Relaxed structures from a DFT study of Sn on Co's site at the prismatic ⟨a⟩ edge dislocation in Co (P63/mmc)

They can include metastable forms and reference structures, such as a clean host or a free molecule. Learned potentials proposed many of the starting structures, and made any amorphous part.

The defect in the dipole's cell (Co647Sn, net moment 1069.7 μB), relaxed in RPBE with the first 414 atoms held:
648
Lattice="34.2018 0 0 1.196 26.1624 0 0 0 8.156" pbc="T T T"
Co 23.13 1.136 0.001
Co 25.724 1.114 0.001
Co 20.522 1.218 0.001
Co 28.325 1.156 0.001
Co 30.947 1.248 0.001
Co 17.907 1.325 0.001
Co 15.282 1.448 0.001
Co 33.582 1.363 0.001
Co 2.027 1.491 0.001
Co 4.681 1.609 0.001
Co 12.645 1.569 0.001
Co 7.336 1.68 0.001
Co 10.004 1.654 0.001
Co 21.863 3.33 0.001
Co 24.433 3.286 0.001
Co 27.003 3.29 0.001
Co 29.584 3.343 0.001
Co 19.279 3.416 0.001
Co 32.184 3.433 0.001
Co 0.604 3.548 0.001
Co 16.681 3.523 0.001
Co 14.055 3.643 0.001
Co 3.256 3.677 0.001
Co 5.948 3.788 0.001
Co 8.689 3.794 0.001
Co 11.393 3.764 0.001
Co 20.625 5.539 0.001
Co 23.17 5.476 0.001
Co 25.712 5.454 0
Co 28.258 5.478 0
Co 30.814 5.542 0
Co 18.069 5.632 0.001
Co 33.387 5.639 0
Co 15.489 5.74 0.001
Co 1.791 5.756 0
Co 4.462 5.893 0
Co 12.86 5.859 0.001
Co 7.307 5.96 0.001
Co 10.089 5.976 0.001
Co 16.964 7.889 0.001
Co 34.456 7.896 0.001
Co 14.511 8.026 0.001
Co 2.693 8.055 0.001
Co 12.108 8.194 0.001
Co 5.075 8.252 0.001
Co 7.418 8.374 0.002
Co 9.756 8.363 0.001
Co 1.332 10.203 0.001
Co 15.864 10.191 0.001
Co 13.442 10.341 0.001
Co 3.75 10.373 0.001
Co 6.172 10.517 0.001
Co 11.025 10.488 0.001
Co 8.597 10.565 0.001
Co 2.466 12.515 0.001
Co 14.72 12.501 0.001
Co 4.905 12.645 0.001
Co 12.286 12.629 0.001
Co 7.365 12.718 0.001
Co 9.833 12.71 0.001
Co 3.648 14.791 0.001
Co 13.531 14.785 0.001
Co 6.114 14.875 0.001
Co 8.594 14.902 0.001
Co 11.071 14.87 0.001
Co 2.369 16.935 0.001
Co 14.794 16.94 0.001
Co 4.845 17.024 0.001
Co 12.322 17.026 0.001
Co 7.337 17.072 0.001
Co 9.833 17.072 0.001
Co 1.031 19.062 0.001
Co 16.109 19.079 0.001
Co 3.535 19.158 0.001
Co 6.054 19.223 0.001
Co 8.577 19.248 0.001
Co 11.097 19.229 0.001
Co 13.61 19.169 0.001
Co 2.163 21.256 0.001
Co 4.732 21.344 0.001
Co 14.95 21.284 0.001
Co 7.291 21.399 0.001
Co 9.845 21.406 0.001
Co 12.396 21.365 0.001
Co 18.925 23.246 0.001
Co 32.335 23.191 0.001
Co 34.966 23.315 0.001
Co 3.377 23.429 0.001
Co 16.319 23.366 0.001
Co 5.975 23.517 0.001
Co 11.141 23.542 0.001
Co 13.726 23.47 0.001
Co 8.561 23.56 0.001
Co 30.901 25.236 0.001
Co 20.338 25.301 0.001
Co 17.711 25.425 0.001
Co 33.546 25.354 0.001
Co 1.986 25.481 0.001
Co 15.089 25.548 0.001
Co 4.62 25.599 0.001
Co 12.473 25.646 0.001
Co 7.243 25.683 0.001
Co 9.857 25.705 0.001
Co 21.805 0.52 2.04
Co 24.421 0.459 2.04
Co 27.035 0.479 2.04
Co 19.189 0.621 2.04
Co 29.657 0.562 2.04
Co 16.566 0.744 2.04
Co 32.291 0.679 2.04
Co 0.731 0.806 2.04
Co 3.376 0.924 2.04
Co 13.939 0.867 2.04
Co 6.025 1.021 2.04
Co 8.662 1.047 2.04
Co 11.309 0.97 2.04
Co 23.138 2.623 2.04
Co 25.718 2.604 2.04
Co 28.304 2.644 2.04
Co 20.552 2.698 2.04
Co 30.901 2.732 2.04
Co 17.96 2.802 2.04
Co 33.513 2.845 2.04
Co 15.352 2.922 2.04
Co 1.942 2.969 2.04
Co 12.724 3.042 2.04
Co 4.597 3.087 2.04
Co 10.064 3.137 2.04
Co 7.308 3.195 2.04
Co 21.884 4.802 2.04
Co 24.435 4.759 2.039
Co 26.988 4.764 2.04
Co 29.547 4.817 2.04
Co 19.329 4.884 2.04
Co 32.116 4.905 2.04
Co 0.498 5.011 2.04
Co 16.766 4.986 2.04
Co 3.113 5.12 2.04
Co 14.178 5.092 2.04
Co 5.794 5.2 2.04
Co 8.76 5.176 2.04
Co 11.54 5.184 2.04
Co 18.172 7.089 2.04
Co 33.251 7.098 2.04
Co 1.523 7.213 2.04
Co 15.695 7.195 2.04
Co 3.937 7.349 2.04
Co 13.263 7.314 2.04
Co 10.896 7.438 2.04
Co 6.281 7.463 2.041
Co 8.582 7.479 2.041
Co 17.037 9.339 2.04
Co 34.367 9.346 2.04
Co 2.593 9.495 2.04
Co 14.605 9.47 2.04
Co 12.192 9.616 2.04
Co 5.001 9.655 2.04
Co 9.791 9.741 2.04
Co 7.399 9.761 2.041
Co 1.31 11.644 2.04
Co 15.879 11.634 2.04
Co 3.734 11.798 2.04
Co 13.454 11.774 2.04
Co 6.161 11.919 2.04
Co 11.028 11.897 2.04
Co 8.596 11.958 2.04
Co 14.705 13.942 2.04
Co 2.472 13.952 2.04
Co 4.911 14.076 2.04
Co 7.362 14.142 2.04
Co 9.819 14.136 2.04
Co 12.267 14.062 2.04
Co 3.635 16.233 2.04
Co 13.528 16.227 2.04
Co 6.105 16.314 2.04
Co 8.584 16.34 2.04
Co 11.061 16.309 2.04
Co 2.308 18.386 2.04
Co 14.834 18.39 2.04
Co 4.811 18.475 2.04
Co 7.321 18.523 2.04
Co 9.83 18.522 2.04
Co 12.336 18.475 2.04
Co 16.21 20.536 2.04
Co 35.093 20.521 2.04
Co 3.465 20.619 2.04
Co 13.654 20.628 2.04
Co 6.022 20.685 2.04
Co 8.568 20.71 2.04
Co 11.11 20.689 2.04
Co 17.597 22.646 2.04
Co 33.674 22.612 2.04
Co 2.094 22.727 2.04
Co 4.695 22.818 2.04
Co 12.416 22.836 2.04
Co 14.999 22.752 2.04
Co 7.276 22.873 2.04
Co 9.846 22.879 2.04
Co 18.995 24.721 2.04
Co 32.25 24.669 2.04
Co 16.37 24.843 2.04
Co 34.897 24.797 2.04
Co 3.33 24.912 2.04
Co 5.953 25.005 2.04
Co 8.555 25.049 2.04
Co 11.148 25.03 2.04
Co 13.756 24.95 2.04
Co 23.13 1.136 4.079
Co 25.724 1.114 4.079
Co 20.522 1.218 4.079
Co 28.325 1.156 4.079
Co 30.947 1.248 4.079
Co 17.907 1.325 4.079
Co 15.282 1.448 4.079
Co 33.582 1.363 4.079
Co 2.027 1.491 4.079
Co 4.681 1.609 4.079
Co 12.645 1.569 4.079
Co 7.336 1.68 4.079
Co 10.004 1.654 4.079
Co 21.863 3.33 4.079
Co 24.433 3.286 4.079
Co 27.003 3.29 4.079
Co 29.584 3.343 4.079
Co 19.279 3.416 4.079
Co 32.184 3.433 4.079
Co 0.604 3.548 4.078
Co 16.681 3.523 4.079
Co 14.055 3.643 4.079
Co 3.256 3.677 4.079
Co 5.948 3.788 4.079
Co 8.689 3.794 4.079
Co 11.393 3.764 4.079
Co 20.625 5.539 4.079
Co 23.17 5.476 4.079
Co 25.712 5.454 4.078
Co 28.258 5.478 4.078
Co 30.814 5.542 4.078
Co 18.069 5.632 4.079
Co 33.387 5.639 4.078
Co 15.489 5.74 4.079
Co 1.791 5.756 4.078
Co 4.462 5.893 4.078
Co 12.86 5.859 4.079
Co 7.307 5.96 4.079
Co 10.089 5.976 4.079
Co 16.964 7.889 4.079
Co 34.456 7.897 4.079
Co 14.511 8.026 4.079
Co 2.693 8.055 4.079
Co 12.108 8.194 4.079
Co 5.075 8.252 4.079
Co 7.418 8.374 4.08
Co 9.756 8.363 4.079
Co 1.332 10.203 4.079
Co 15.864 10.191 4.079
Co 13.442 10.341 4.079
Co 3.75 10.373 4.079
Co 6.172 10.517 4.079
Co 11.025 10.488 4.079
Co 8.597 10.565 4.079
Co 2.466 12.515 4.079
Co 14.72 12.501 4.079
Co 4.905 12.645 4.079
Co 12.286 12.629 4.079
Co 7.365 12.718 4.079
Co 9.833 12.71 4.079
Co 3.648 14.791 4.079
Co 13.531 14.785 4.079
Co 6.114 14.875 4.079
Co 8.594 14.902 4.079
Co 11.071 14.87 4.079
Co 2.369 16.935 4.079
Co 14.794 16.94 4.079
Co 4.845 17.024 4.079
Co 12.322 17.026 4.079
Co 7.337 17.072 4.079
Co 9.833 17.072 4.079
Co 1.031 19.062 4.079
Co 16.109 19.079 4.079
Co 3.535 19.158 4.079
Co 6.054 19.223 4.079
Co 8.577 19.248 4.079
Co 11.097 19.229 4.079
Co 13.61 19.169 4.079
Co 2.163 21.256 4.079
Co 4.732 21.344 4.079
Co 14.95 21.284 4.079
Co 7.291 21.399 4.079
Co 9.845 21.406 4.079
Co 12.396 21.365 4.079
Co 18.925 23.246 4.079
Co 32.335 23.191 4.079
Co 34.966 23.315 4.079
Co 3.377 23.429 4.079
Co 16.319 23.366 4.079
Co 5.975 23.517 4.079
Co 11.141 23.542 4.079
Co 13.726 23.47 4.079
Co 8.561 23.56 4.079
Co 30.901 25.236 4.079
Co 20.338 25.301 4.079
Co 17.711 25.425 4.079
Co 33.546 25.354 4.079
Co 1.986 25.481 4.079
Co 15.089 25.548 4.079
Co 4.62 25.599 4.079
Co 12.473 25.646 4.079
Co 7.243 25.683 4.079
Co 9.857 25.705 4.079
Co 21.805 0.52 6.118
Co 24.421 0.459 6.118
Co 27.035 0.479 6.118
Co 19.189 0.621 6.118
Co 29.657 0.562 6.118
Co 16.566 0.744 6.118
Co 32.291 0.679 6.118
Co 0.731 0.806 6.118
Co 3.376 0.924 6.118
Co 13.939 0.867 6.118
Co 6.025 1.021 6.118
Co 8.662 1.047 6.118
Co 11.309 0.97 6.118
Co 23.138 2.623 6.118
Co 25.718 2.604 6.118
Co 28.304 2.644 6.118
Co 20.552 2.698 6.118
Co 30.901 2.732 6.118
Co 17.96 2.802 6.118
Co 33.513 2.845 6.118
Co 15.352 2.922 6.118
Co 1.942 2.969 6.118
Co 12.724 3.042 6.118
Co 4.597 3.087 6.118
Co 10.064 3.137 6.118
Co 7.308 3.195 6.118
Co 21.884 4.802 6.118
Co 24.435 4.759 6.117
Co 26.988 4.764 6.118
Co 29.547 4.817 6.118
Co 19.329 4.884 6.118
Co 32.116 4.905 6.118
Co 0.498 5.011 6.118
Co 16.766 4.986 6.118
Co 3.113 5.12 6.118
Co 14.178 5.092 6.118
Co 5.794 5.2 6.118
Co 8.76 5.176 6.118
Co 11.54 5.184 6.118
Co 18.172 7.089 6.118
Co 33.251 7.098 6.118
Co 1.523 7.213 6.118
Co 15.695 7.195 6.118
Co 3.937 7.349 6.118
Co 13.263 7.314 6.118
Co 10.896 7.438 6.118
Co 6.281 7.463 6.119
Co 8.582 7.479 6.119
Co 17.037 9.339 6.118
Co 34.367 9.346 6.118
Co 2.593 9.495 6.118
Co 14.605 9.47 6.118
Co 12.192 9.616 6.118
Co 5.001 9.655 6.118
Co 9.791 9.741 6.118
Co 7.399 9.761 6.119
Co 1.31 11.644 6.118
Co 15.879 11.634 6.118
Co 3.734 11.798 6.118
Co 13.454 11.774 6.118
Co 6.161 11.919 6.118
Co 11.028 11.897 6.118
Co 8.596 11.958 6.118
Co 14.705 13.942 6.118
Co 2.472 13.952 6.118
Co 4.911 14.076 6.118
Co 7.362 14.142 6.118
Co 9.819 14.136 6.118
Co 12.267 14.062 6.118
Co 3.635 16.233 6.118
Co 13.528 16.227 6.118
Co 6.105 16.314 6.118
Co 8.584 16.34 6.118
Co 11.061 16.309 6.118
Co 2.308 18.386 6.118
Co 14.834 18.39 6.118
Co 4.811 18.475 6.118
Co 7.321 18.523 6.118
Co 9.83 18.522 6.118
Co 12.336 18.475 6.118
Co 16.21 20.536 6.118
Co 35.093 20.521 6.118
Co 3.465 20.619 6.118
Co 13.654 20.628 6.118
Co 6.022 20.685 6.118
Co 8.568 20.71 6.118
Co 11.11 20.689 6.118
Co 17.597 22.646 6.118
Co 33.674 22.612 6.118
Co 2.094 22.727 6.118
Co 4.695 22.818 6.118
Co 12.416 22.836 6.118
Co 14.999 22.752 6.118
Co 7.276 22.873 6.118
Co 9.846 22.879 6.118
Co 18.995 24.721 6.118
Co 32.25 24.669 6.118
Co 16.37 24.843 6.118
Co 34.897 24.797 6.118
Co 3.33 24.912 6.118
Co 5.953 25.005 6.118
Co 8.555 25.049 6.118
Co 11.148 25.03 6.118
Co 13.756 24.95 6.118
Co 24.449 7.633 0
Co 26.962 7.631 0
Co 21.942 7.685 0
Co 29.473 7.679 0
Co 19.447 7.777 0.001
Co 31.974 7.772 0
Co 23.217 9.842 0
Co 28.182 9.832 0
Co 20.753 9.94 0.001
Co 30.649 9.923 0
Co 33.101 10.049 0
Co 18.301 10.056 0.001
Co 22.018 12.106 -0.001
Co 19.578 12.227 0.001
Co 31.812 12.203 0
Co 17.148 12.363 0.001
Co 34.24 12.357 0
Co 28.123 14.243 0.011
Co 23.259 14.276 0.012
Co 20.83 14.399 -0.001
Co 18.403 14.535 0.001
Co 32.976 14.513 0
Co 1.204 14.665 0
Co 15.972 14.667 0
Co 19.667 16.702 0.001
Co 31.706 16.663 0
Co 17.241 16.83 0
Co 34.126 16.813 0
Co 32.771 18.949 0
Co 18.582 18.975 0
Co 22.716 21.001 0
Co 25.47 20.997 0.001
Co 28.491 20.982 0
Co 31.167 21.044 0.001
Co 20.091 21.08 0
Co 17.509 21.184 0.001
Co 33.782 21.151 0.001
Co 24.197 23.043 0
Co 26.958 22.962 0.002
Co 21.542 23.136 0
Co 29.685 23.081 0
Co 25.615 25.118 0.001
Co 28.25 25.139 0.001
Co 22.963 25.203 0.001
Co 23.18 6.931 2.04
Co 25.703 6.91 2.039
Co 28.229 6.934 2.039
Co 20.667 6.994 2.04
Co 30.749 6.999 2.04
Co 21.95 9.127 2.04
Co 24.444 9.078 2.039
Co 26.948 9.076 2.039
Co 29.446 9.122 2.039
Co 19.485 9.225 2.04
Co 31.918 9.221 2.039
Co 25.689 11.226 2.039
Co 23.199 11.271 2.039
Co 28.181 11.262 2.039
Co 20.746 11.378 2.04
Co 30.642 11.36 2.039
Co 18.307 11.499 2.04
Co 33.085 11.489 2.039
Co 26.964 13.348 2.039
Co 24.406 13.357 2.04
Co 21.98 13.534 2.04
Co 29.398 13.504 2.039
Co 31.83 13.638 2.039
Co 19.554 13.667 2.04
Co 17.132 13.805 2.04
Co 34.251 13.797 2.04
Sn 25.686 15.578 2.038
Co 23.166 15.708 2.04
Co 28.209 15.66 2.039
Co 20.812 15.833 2.04
Co 30.569 15.78 2.039
Co 18.402 15.98 2.04
Co 32.973 15.953 2.04
Co 1.19 16.108 2.04
Co 15.976 16.113 2.04
Co 24.522 17.907 2.039
Co 26.904 17.886 2.04
Co 29.242 17.907 2.039
Co 22.166 17.992 2.039
Co 19.763 18.147 2.04
Co 31.611 18.101 2.04
Co 17.314 18.28 2.04
Co 34.037 18.262 2.04
Co 24.148 20.243 2.041
Co 21.401 20.319 2.04
Co 26.96 20.266 2.037
Co 29.811 20.269 2.04
Co 18.784 20.43 2.04
Co 32.487 20.405 2.04
Co 22.863 22.426 2.04
Co 25.57 22.392 2.04
Co 28.335 22.392 2.04
Co 20.216 22.529 2.04
Co 31.021 22.484 2.04
Co 24.266 24.524 2.04
Co 26.94 24.488 2.04
Co 21.625 24.607 2.04
Co 29.599 24.558 2.04
Co 24.449 7.633 4.079
Co 26.962 7.631 4.079
Co 21.942 7.685 4.079
Co 29.473 7.679 4.079
Co 19.447 7.777 4.079
Co 31.974 7.772 4.079
Co 23.217 9.842 4.078
Co 25.698 9.803 4.081
Co 28.182 9.832 4.078
Co 20.753 9.94 4.079
Co 30.649 9.924 4.078
Co 33.101 10.049 4.079
Co 18.301 10.056 4.079
Co 24.461 11.995 4.081
Co 26.925 11.986 4.081
Co 22.018 12.106 4.08
Co 29.372 12.08 4.08
Co 19.579 12.227 4.079
Co 31.812 12.203 4.078
Co 17.148 12.363 4.079
Co 34.24 12.357 4.079
Co 28.123 14.243 4.067
Co 23.259 14.277 4.067
Co 20.83 14.399 4.08
Co 30.553 14.359 4.08
Co 18.403 14.535 4.079
Co 32.976 14.513 4.079
Co 1.204 14.665 4.079
Co 15.972 14.667 4.079
Co 29.307 16.508 4.082
Co 22.073 16.568 4.084
Co 19.667 16.702 4.079
Co 31.706 16.663 4.079
Co 17.241 16.83 4.08
Co 34.126 16.813 4.08
Co 25.718 18.709 4.089
Co 28.029 18.723 4.082
Co 23.388 18.76 4.081
Co 30.367 18.811 4.081
Co 21.015 18.86 4.081
Co 32.771 18.949 4.08
Co 18.582 18.975 4.079
Co 22.716 21.001 4.08
Co 25.472 20.998 4.079
Co 28.49 20.982 4.079
Co 31.167 21.043 4.079
Co 20.091 21.08 4.08
Co 17.509 21.184 4.079
Co 33.782 21.151 4.079
Co 24.198 23.043 4.08
Co 26.958 22.962 4.078
Co 21.542 23.136 4.08
Co 29.685 23.081 4.08
Co 25.615 25.119 4.079
Co 28.25 25.139 4.079
Co 22.963 25.203 4.08
Co 25.691 14.135 4.175
Co 26.918 16.44 4.159
Co 24.468 16.471 4.157
Co 23.181 6.933 6.118
Co 25.703 6.912 6.117
Co 28.228 6.936 6.117
Co 20.668 6.996 6.118
Co 30.748 7.001 6.118
Co 21.954 9.134 6.117
Co 24.445 9.084 6.117
Co 26.947 9.083 6.117
Co 29.443 9.129 6.117
Co 19.487 9.227 6.118
Co 31.916 9.223 6.117
Co 25.688 11.249 6.117
Co 23.204 11.284 6.117
Co 28.177 11.273 6.117
Co 20.75 11.382 6.118
Co 30.638 11.365 6.117
Co 18.309 11.501 6.118
Co 33.083 11.491 6.118
Co 24.432 13.432 6.117
Co 26.938 13.42 6.117
Co 21.997 13.541 6.118
Co 29.381 13.512 6.117
Co 31.823 13.639 6.117
Co 19.562 13.667 6.118
Co 17.135 13.806 6.118
Co 34.248 13.798 6.118
Co 25.688 15.602 6.117
Co 28.131 15.64 6.117
Co 23.243 15.681 6.117
Co 20.832 15.831 6.118
Co 30.549 15.78 6.117
Co 18.413 15.979 6.118
Co 32.962 15.952 6.118
Co 1.187 16.107 6.118
Co 15.979 16.112 6.118
Co 24.533 17.835 6.117
Co 26.882 17.819 6.117
Co 29.228 17.899 6.117
Co 22.175 17.982 6.118
Co 19.769 18.145 6.118
Co 31.604 18.1 6.118
Co 17.316 18.279 6.118
Co 34.034 18.261 6.118
Co 24.162 20.208 6.118
Co 26.96 20.23 6.117
Co 21.409 20.313 6.118
Co 29.806 20.264 6.118
Co 18.786 20.429 6.118
Co 32.486 20.404 6.118
Co 22.871 22.417 6.118
Co 25.576 22.38 6.118
Co 28.329 22.385 6.118
Co 20.218 22.527 6.118
Co 31.02 22.483 6.118
Co 24.269 24.52 6.118
Co 26.939 24.485 6.118
Co 21.627 24.605 6.118
Co 29.597 24.556 6.118
Co 25.691 14.135 8.059
Co 26.918 16.44 8.075
Co 24.467 16.471 8.077
Co 25.718 18.709 8.146
Co 25.698 9.803 8.154
Co 24.46 11.995 8.153
Co 26.925 11.986 8.153
Co 29.372 12.08 8.155
Co 30.553 14.359 8.155
Co 29.307 16.509 8.151
Co 22.073 16.568 8.152
Co 28.029 18.723 8.152
Co 23.388 18.759 8.154
Co 30.367 18.811 8.154
Co 21.014 18.86 8.155
